Relaxed crystal structures

Ag3SbTe3 (Pnma), relaxed in r2SCAN+D4:
{"group": "Pnma", "cell": {"a": 9.037, "b": 11.82, "c": 7.723}, "sites": [["Ag", "8d", 0.0944, 0.0415, 0.7821], ["Ag", "4c", 0.163, 0.25, 0.5996], ["Sb", "4c", 0.2355, 0.25, 0.1306], ["Te", "8d", 0.1504, 0.0704, 0.3529], ["Te", "4c", -0.0051, 0.25, 0.9029]]}
